Relaxed crystal structures

NbV2S (Cmcm), relaxed in r2SCAN:
{"group": "Cmcm", "cell": {"a": 3.283, "b": 9.221, "c": 7.227}, "sites": [["Nb", "4c", 0, 0.0462, 0.25], ["V", "8f", 0, 0.3515, 0.0537], ["S", "4c", 0, 0.7615, 0.25]]}

NbV5Au2 (P-4m2), relaxed in r2SCAN:
{"group": "P-4m2", "cell": {"a": 4.947, "c": 4.981}, "sites": [["Nb", "1a", 0, 0, 0], ["V", "1d", 0, 0, 0.5], ["V", "4k", 0.2474, 0.5, 0.2541], ["Au", "2g", 0, 0.5, 0.7435]]}

NbV4CrAu2 (P-4m2), relaxed in r2SCAN:
{"group": "P-4m2", "cell": {"a": 4.947, "c": 4.975}, "sites": [["Nb", "1a", 0, 0, 0], ["Cr", "1d", 0, 0, 0.5], ["V", "4k", 0.2509, 0.5, 0.2587], ["Au", "2g", 0, 0.5, 0.7465]]}

NbV5In2 (P-4m2), relaxed in r2SCAN:
{"group": "P-4m2", "cell": {"a": 5.099, "c": 5.093}, "sites": [["Nb", "1a", 0, 0, 0], ["V", "1d", 0, 0, 0.5], ["V", "4k", 0.2476, 0.5, 0.2412], ["In", "2g", 0, 0.5, 0.7361]]}

NbV5Hg2 (P-4m2), relaxed in r2SCAN:
{"group": "P-4m2", "cell": {"a": 5.052, "c": 5.065}, "sites": [["Nb", "1a", 0, 0, 0], ["V", "1d", 0, 0, 0.5], ["V", "4k", 0.2472, 0.5, 0.2491], ["Hg", "2g", 0, 0.5, 0.7414]]}

NbV5AuSn (Pmm2), relaxed in r2SCAN:
{"group": "Pmm2", "cell": {"a": 5.021, "b": 5.012, "c": 5.03}, "sites": [["Nb", "1a", 0, 0, 0], ["V", "1a", 0, 0, 0.5096], ["V", "2f", 0.245, 0.5, 0.265], ["V", "2h", 0.5, 0.2518, 0.7677], ["Au", "1b", 0, 0.5, 0.7541], ["Sn", "1c", 0.5, 0, 0.2727]]}

NbV2In (Fm-3m), relaxed in PBEsol:
{"group": "Fm-3m", "cell": {"a": 6.365}, "sites": [["In", "4a", 0, 0, 0], ["Nb", "4b", 0.5, 0.5, 0.5], ["V", "8c", 0.25, 0.25, 0.25]]}

NbV5Zn2 (P-4m2), relaxed in r2SCAN:
{"group": "P-4m2", "cell": {"a": 4.889, "c": 4.8}, "sites": [["Nb", "1a", 0, 0, 0], ["V", "1d", 0, 0, 0.5], ["V", "4k", 0.253, 0.5, 0.2524], ["Zn", "2g", 0, 0.5, 0.7448]]}

Nb2V10Au3Hg (Pmmm), relaxed in r2SCAN:
{"group": "Pmmm", "cell": {"a": 9.938, "b": 4.98, "c": 5.023}, "sites": [["Nb", "2q", 0, 0, 0.2506], ["V", "2s", 0.5, 0, 0.2525], ["V", "2l", 0.1258, 0.5, 0.5], ["V", "2l", 0.3755, 0.5, 0.5], ["V", "4y", 0.2517, 0.2458, 0], ["Au", "1e", 0, 0.5, 0], ["Au", "2j", 0.2561, 0, 0.5], ["Hg", "1f", 0.5, 0.5, 0]]}

Nb2V10Au3Hg (Fmm2), relaxed in r2SCAN:
{"group": "Fmm2", "cell": {"a": 9.929, "b": 9.951, "c": 10.008}, "sites": [["Nb", "8c", 0, 0.2469, 0], ["V", "8c", 0, 0.2534, 0.2479], ["V", "8d", 0.1246, 0, 0.1223], ["V", "8d", 0.1237, 0, 0.626], ["V", "16e", 0.2522, 0.1276, 0.3713], ["Hg", "4a", 0, 0, 0.3695], ["Au", "4a", 0, 0, 0.8696], ["Au", "8b", 0.25, 0.25, 0.1268]]}

Nb2V10Au3Hg (Pmmm), relaxed in PBEsol:
{"group": "Pmmm", "cell": {"a": 9.762, "b": 4.889, "c": 4.927}, "sites": [["Nb", "2q", 0, 0, 0.2517], ["V", "2s", 0.5, 0, 0.2532], ["V", "2l", 0.1305, 0.5, 0.5], ["V", "2l", 0.3745, 0.5, 0.5], ["V", "4y", 0.2517, 0.2477, 0], ["Au", "1e", 0, 0.5, 0], ["Au", "2j", 0.2578, 0, 0.5], ["Hg", "1f", 0.5, 0.5, 0]]}
